Relaxed surfaces of InScMgS4 (P4122)

Miller indices refer to the conventional cell with roughly a = 7.6 Å, c = 10.7 Å. A slab's termination, or an adsorbate's site, needn't be the most stable one. Unless it was free, the lattice is the bulk crystal's, which may come from another functional.

A (110) slab (16 In, 16 Mg, 64 S and 16 Sc atoms), relaxed in r2SCAN+rVV10 with the first 56 atoms held:
112
Lattice="10.734 0 0 0 21.3128 0 0 0 24.4331" pbc="T T F"
Mg 2.707 3.996 10.157
Mg 8.027 9.324 10.157
Mg 2.707 14.653 10.157
Mg 8.027 19.981 10.157
S 9.354 2.752 11.425
S 6.826 5.267 11.425
S 3.908 8.053 11.425
S 1.38 10.569 11.425
S 9.354 13.408 11.425
S 6.826 15.924 11.425
S 3.908 18.71 11.425
S 1.38 21.225 11.425
In 4.015 0 11.509
In 6.719 2.664 11.509
Sc 9.429 5.328 11.462
S 1.268 5.416 11.537
S 9.466 7.905 11.537
Sc 1.305 7.992 11.462
In 4.015 10.656 11.509
In 6.719 13.32 11.509
Sc 9.429 15.985 11.462
S 1.268 16.072 11.537
Sc 1.305 18.649 11.462
S 9.466 18.561 11.537
S 6.635 0.061 11.616
S 4.099 2.603 11.616
S 6.635 10.717 11.616
S 4.099 13.26 11.616
Mg 5.367 6.66 12.817
Mg 5.367 17.317 12.817
Mg 0 1.332 12.864
Mg 0 11.988 12.864
S 4.099 0.087 14.143
S 6.635 2.577 14.143
S 9.466 5.389 14.065
S 1.268 7.931 14.065
S 4.099 10.744 14.143
S 6.635 13.233 14.143
S 9.466 16.046 14.065
S 1.268 18.588 14.065
Sc 6.672 0 14.219
Sc 4.062 2.664 14.219
In 1.352 5.328 14.172
In 9.382 7.992 14.172
Sc 6.672 10.656 14.219
Sc 4.062 13.32 14.219
In 1.352 15.985 14.172
In 9.382 18.649 14.172
S 1.459 2.725 14.256
S 3.987 5.241 14.256
S 6.748 8.08 14.256
S 9.275 10.595 14.256
S 1.459 13.381 14.256
S 3.987 15.897 14.256
S 6.748 18.736 14.256
S 9.275 21.252 14.256
S 3.5 16.103 8.387
S 6.481 19.293 8.362
S 4.197 5.428 8.466
S 6.883 7.887 8.503
In 6.809 16.106 8.483
Mg 6.089 0.403 8.626
S 9.578 10.467 8.602
Mg 1.077 16.566 8.596
S 9.4 0.164 8.685
S 1.215 2.63 8.683
Mg 9.842 7.626 8.719
S 3.89 10.397 8.715
S 1.466 13.064 8.688
S 3.739 0.019 8.83
S 6.88 2.703 8.779
S 9.263 5.244 8.767
S 1.473 8.044 8.838
S 6.944 13.2 8.84
S 9.622 15.621 8.8
S 1.396 18.907 8.806
In 6.666 5.35 8.948
Mg 4.658 12.636 8.913
In 4.072 18.655 8.942
Sc 1.165 0.174 9.014
Sc 9.497 2.621 8.987
In 4.314 7.843 8.995
Sc 1.303 10.588 8.99
Sc 9.538 13.13 9.03
Mg 8.087 14.635 15.743
Mg 2.646 20.008 15.745
Mg 8.076 3.962 15.756
Mg 2.638 9.358 15.763
Sc 4.122 5.388 16.726
Sc 6.624 7.943 16.732
S 3.936 13.449 16.727
Sc 4.115 16.026 16.729
Sc 6.603 18.591 16.723
In 9.463 0.064 16.778
In 1.275 2.606 16.777
S 3.917 2.821 16.764
S 1.51 5.181 16.805
S 9.237 8.137 16.801
S 6.81 10.509 16.753
In 9.453 10.71 16.786
In 1.272 13.271 16.784
S 1.508 15.829 16.815
S 9.212 18.81 16.813
S 6.814 21.164 16.755
S 6.609 5.454 16.997
S 4.132 7.878 16.983
S 6.603 16.104 16.995
S 4.117 18.517 16.988
S 1.245 0.116 17.198
S 9.491 2.553 17.202
S 1.241 10.781 17.205
S 9.483 13.203 17.187

A (001) slab (8 In, 8 Mg, 32 S and 8 Sc atoms), relaxed in r2SCAN+rVV10 with the first 26 atoms held:
56
Lattice="7.5901 0 0 0 15.1802 0 0 0 25.5564" pbc="T T F"
In 5.678 0 11.446
S 3.875 1.923 11.359
S 7.455 1.928 11.385
Sc 5.641 3.795 11.446
In 5.678 7.59 11.446
S 3.875 9.513 11.359
S 7.455 9.518 11.385
Sc 5.641 11.385 11.446
S 3.875 5.668 11.534
S 7.455 5.662 11.507
S 3.875 13.258 11.534
S 7.455 13.252 11.507
Mg 1.881 1.881 12.778
Mg 1.881 9.471 12.778
S 5.668 3.875 14.023
S 5.662 7.455 14.049
S 5.668 11.465 14.023
S 5.662 15.045 14.049
Sc 3.795 5.641 14.11
In 0 5.678 14.11
Sc 3.795 13.231 14.11
In 0 13.268 14.11
S 1.923 3.875 14.198
S 1.928 7.455 14.171
S 1.923 11.465 14.198
S 1.928 15.045 14.171
S 1.932 3.492 8.435
S 2.164 7.557 8.549
S 1.834 11.083 8.475
S 2.512 14.856 8.495
Mg 4.503 13.5 8.625
S 5.949 0.269 8.724
S 5.791 7.833 8.781
Sc 3.783 1.814 8.904
In 7.472 2.303 8.922
S 5.477 3.75 8.862
In 0.301 9.162 8.942
Sc 3.803 9.472 8.898
S 5.513 11.376 8.855
Mg 1.914 5.585 9.945
Mg 1.735 13.06 9.963
Mg 5.495 1.739 15.603
Mg 5.539 9.509 15.613
In 1.635 8.061 16.565
Sc 1.836 3.724 16.651
S 3.719 5.461 16.714
Sc 1.891 11.455 16.665
S 3.846 13.089 16.659
In 2.167 14.935 16.668
S 0.334 5.88 16.818
S 0.212 13.443 16.816
Mg 5.908 4.561 16.935
S 7.548 9.802 16.994
S 3.425 1.815 17.101
S 7.222 2.543 17.099
S 3.535 9.507 17.106

A (210) slab (16 In, 16 Mg, 64 S and 16 Sc atoms), relaxed in r2SCAN+rVV10:
112
Lattice="10.6564 0 0 0 16.972 0 0 0 28.5042" pbc="T T F"
S 10.338 14.896 7.27
S 5.727 14.468 7.451
S 2.467 8.464 7.942
Sc 7.933 15.03 7.989
S 8.161 0.484 8.401
S 8.43 8.491 8.355
S 2.581 0.208 8.459
Sc 0.064 0.051 8.567
In 0.256 8.69 8.674
S 5.48 11.035 8.931
Mg 0.583 13.387 8.88
S 5.48 2.74 9.037
S 0.119 2.528 9.273
Mg 8.353 2.825 9.346
In 7.864 10.805 9.429
S 10.431 11.144 9.362
In 2.911 2.482 9.466
Sc 5.35 13.474 9.618
S 2.82 4.965 9.664
Mg 3.894 9.282 9.716
S 2.736 13.606 9.948
S 7.973 13.533 9.967
Mg 6.416 0.786 10.145
S 7.905 5.104 10.092
In 5.272 4.972 10.256
Sc 8.075 7.591 10.734
S 5.438 7.532 10.788
Sc 2.743 16.058 10.765
S 5.258 15.85 10.862
S 0.132 16.09 10.866
S 10.639 7.695 11.041
Mg 1.472 5.783 11.568
In 0.079 1.704 11.735
S 2.575 10.155 11.725
S 2.684 1.512 11.799
S 8.055 1.779 11.791
S 8.073 9.969 11.809
Sc 10.65 10.166 11.812
Mg 9.264 14.406 11.844
S 5.298 12.779 12.321
In 2.719 12.681 12.441
In 8.063 4.298 12.639
S 0.08 12.623 12.618
S 0.008 4.115 12.679
S 5.421 4.356 12.706
S 7.915 6.783 13.234
S 2.733 15.175 13.247
Sc 5.356 6.886 13.304
S 2.79 6.829 13.41
In 5.353 15.148 13.358
Mg 6.636 11.099 13.46
Mg 4.041 2.53 13.551
S 7.948 15.389 13.582
Sc 2.671 9.297 14.143
S 5.462 0.701 14.244
S 10.562 0.921 14.221
S 5.234 9.262 14.284
S 0.133 9.482 14.26
Sc 7.999 0.886 14.361
S 2.62 11.766 14.922
Mg 9.369 7.653 14.953
Mg 1.308 16.056 15.044
S 8.118 3.354 15.094
In 0.024 12.007 15.146
Sc 0.028 3.298 15.2
S 2.587 3.4 15.27
S 8.062 11.98 15.257
S 0.093 5.827 15.798
S 5.336 6.069 15.826
In 2.734 5.886 15.865
S 5.408 14.532 15.886
In 8.048 14.474 16.063
S 10.626 14.376 16.183
Sc 5.322 0.017 16.692
S 2.745 0.214 16.695
S 2.727 8.404 16.713
S 8.012 8.671 16.705
Mg 3.936 12.75 16.66
S 7.903 0.028 16.779
In 5.407 8.479 16.769
Mg 6.8 4.4 16.937
S 5.31 2.489 17.463
S 5.46 11.066 17.639
S 10.587 11.306 17.642
S 0.109 2.651 17.716
Sc 8.071 11.097 17.739
Sc 2.747 2.592 17.77
In 10.6 5.211 18.248
S 2.577 5.079 18.412
Mg 1.088 9.397 18.359
S 2.645 13.622 18.538
S 8.064 13.549 18.556
Mg 9.222 0.901 18.788
S 8.148 5.218 18.841
Sc 0.021 13.681 18.887
In 8.239 7.701 19.038
S 5.103 16.011 19.142
In 2.536 16.351 19.075
Mg 3.025 7.358 19.158
S 5.447 7.655 19.231
S 0.152 7.443 19.467
Mg 5.911 13.768 19.624
S 0.152 16.12 19.573
In 5.584 1.493 19.83
Sc 5.392 10.133 19.937
S 7.909 9.976 20.046
S 3.102 1.693 20.149
S 2.833 9.699 20.103
Sc 2.605 12.125 20.515
S 7.795 1.719 20.562
S 0.399 12.688 21.053
S 5.01 12.26 21.234

A (211) slab (16 In, 16 Mg, 64 S and 16 Sc atoms), relaxed in r2SCAN+rVV10 with the first 54 atoms held:
112
Lattice="13.0831 0 0 -4.2764 14.5083 0 0 0 29.2701" pbc="T T F"
S 8.772 9.691 12.117
S 7.742 13.131 12.11
S 4.468 2.409 12.207
S 10.857 2.441 12.18
S 9.869 5.854 12.189
S 2.319 9.582 12.191
S 3.357 5.972 12.303
S 1.164 13.23 12.366
Mg 2.164 1.673 12.603
Mg 0.006 8.922 12.645
In 6.51 1.02 13.041
Sc 5.471 4.675 13.006
Sc 4.372 8.239 12.984
In -3.23 11.904 13.022
In 3.294 11.883 13.034
Sc -1.131 4.603 13.05
Mg 10.856 0.333 13.425
Mg 8.737 7.628 13.439
S 7.554 3.341 13.731
S 5.405 10.514 13.716
S 6.424 6.924 13.823
S 0.983 3.389 13.889
S -0.029 6.809 13.887
S -1.101 10.698 13.92
S -2.113 14.118 13.919
S 4.275 14.155 13.902
In 2.17 5.624 14.632
Sc 0.032 12.913 14.69
S 3.338 7.862 15.344
S 5.466 0.585 15.423
S 10.999 4.314 15.425
S 4.369 4.423 15.352
S 8.871 11.649 15.441
S 2.177 11.68 15.415
S 12.036 0.703 15.538
S 9.844 7.961 15.601
Mg 6.567 10.913 15.837
Mg 8.686 3.653 15.879
Sc -0.032 2.97 16.218
Sc -3.209 13.915 16.24
In -1.11 6.614 16.269
In 5.449 6.635 16.256
In -2.17 10.259 16.275
Sc 3.272 13.842 16.285
Mg 4.334 2.359 16.674
Mg 2.176 9.573 16.66
S 1.002 5.245 16.95
S -1.126 12.58 16.966
S 8.651 1.54 17.121
S 2.021 1.655 17.057
S -0.128 8.887 17.136
S 5.387 12.629 17.123
S 7.579 5.429 17.155
S 6.566 8.849 17.153
S -1.324 7.374 7.325
S -1.978 9.37 7.328
Sc 0.147 8.984 8.541
S 11.176 0.37 8.735
S 2.336 7.798 8.778
S 1.351 11.177 8.756
S 8.791 7.677 8.972
S 7.817 11.331 9.033
S 9.975 3.915 9.066
In 5.222 2.526 9.53
In 10.77 6.262 9.647
Sc 9.757 9.872 9.65
In 11.958 2.511 9.906
Sc 3.168 9.883 9.87
Sc 8.723 13.583 9.869
Mg 4.921 14.341 9.919
Mg 6.943 7.023 10.187
S 1.059 1.315 10.371
Mg 1.845 6.212 10.463
S -2.264 12.184 10.494
Mg 0.1 12.182 10.492
S -0.178 4.989 10.587
S -1.153 8.675 10.607
S 5.323 8.714 10.62
S 4.398 12.07 10.607
S 7.592 1.414 10.68
S 6.505 4.786 10.674
Sc 8.706 3.663 11.327
In 6.629 10.893 11.293
In 10.848 0.349 18.001
Sc 8.632 7.628 18.041
S 11.981 2.641 18.572
S 3.398 9.954 18.641
S 8.836 13.751 18.601
S 10.85 6.422 18.711
S 9.925 9.777 18.688
S 2.326 13.526 18.723
Mg 2.103 6.226 18.834
S 4.466 6.405 18.759
Mg 0.324 12.279 18.847
S 5.374 2.666 18.97
Mg 8.363 11.522 19.119
In 7.583 1.471 19.406
Mg 10.324 4.148 19.372
In 6.552 4.893 19.409
Sc -1.029 8.571 19.433
Sc 5.541 8.734 19.623
Sc 4.482 12.224 19.587
In 1.263 1.55 19.729
S 9.539 0.042 20.237
S 7.455 7.211 20.22
S 6.485 10.921 20.308
S 0.832 7.289 20.54
S -0.203 10.688 20.541
S 8.363 3.594 20.608
In 2.008 9.513 20.687
S 4.209 9.119 21.912
S 3.577 11.18 21.876

A (001) slab (8 In, 8 Mg, 32 S and 8 Sc atoms), relaxed in r2SCAN+rVV10:
56
Lattice="7.5901 0 0 0 15.1802 0 0 0 25.7313" pbc="T T F"
S 1.939 7.807 7.334
S 1.882 11.232 7.295
S 5.708 7.788 7.585
S 5.636 11.271 7.659
In 0.039 9.521 7.759
Sc 3.777 9.535 7.751
Mg 1.902 6.291 9.121
Mg 1.876 12.7 9.14
S 3.907 1.9 9.996
S 7.458 1.92 10.023
In 5.688 7.557 10.104
Sc 5.657 11.435 10.121
S 3.932 5.573 10.213
S 7.441 5.58 10.184
S 3.87 9.559 10.234
Sc 5.671 3.633 10.348
S 7.441 9.553 10.307
S 3.904 13.35 10.31
S 7.417 13.355 10.283
In 5.683 0.197 10.467
Mg 1.889 1.85 11.462
Mg 1.877 9.486 11.563
S 5.672 7.433 12.747
S 5.653 3.882 12.815
In 0.004 5.646 12.818
Sc 3.779 5.63 12.838
S 1.933 7.409 12.758
S 5.669 11.464 12.807
S 1.921 3.874 12.925
S 1.937 11.472 12.916
Sc 3.811 13.22 12.893
In 7.586 13.236 12.913
S 1.919 15.023 12.985
S 5.657 14.999 12.973
Mg 5.713 1.896 14.168
Mg 5.701 9.44 14.269
In 1.907 7.787 15.265
S 0.149 1.963 15.424
S 0.173 5.765 15.449
S 3.686 5.759 15.422
Sc 1.919 11.224 15.383
S 3.72 1.969 15.497
S 0.149 13.17 15.547
S 3.658 13.163 15.519
Sc 1.933 3.845 15.611
In 1.902 15.147 15.627
S 0.132 9.51 15.709
S 3.683 9.491 15.736
Mg 5.714 5.11 16.592
Mg 5.688 13.881 16.61
Sc 3.813 1.945 17.98
In 7.551 1.931 17.972
S 1.882 0.197 18.146
S 1.954 3.681 18.072
S 5.651 0.217 18.398
S 5.708 3.642 18.437
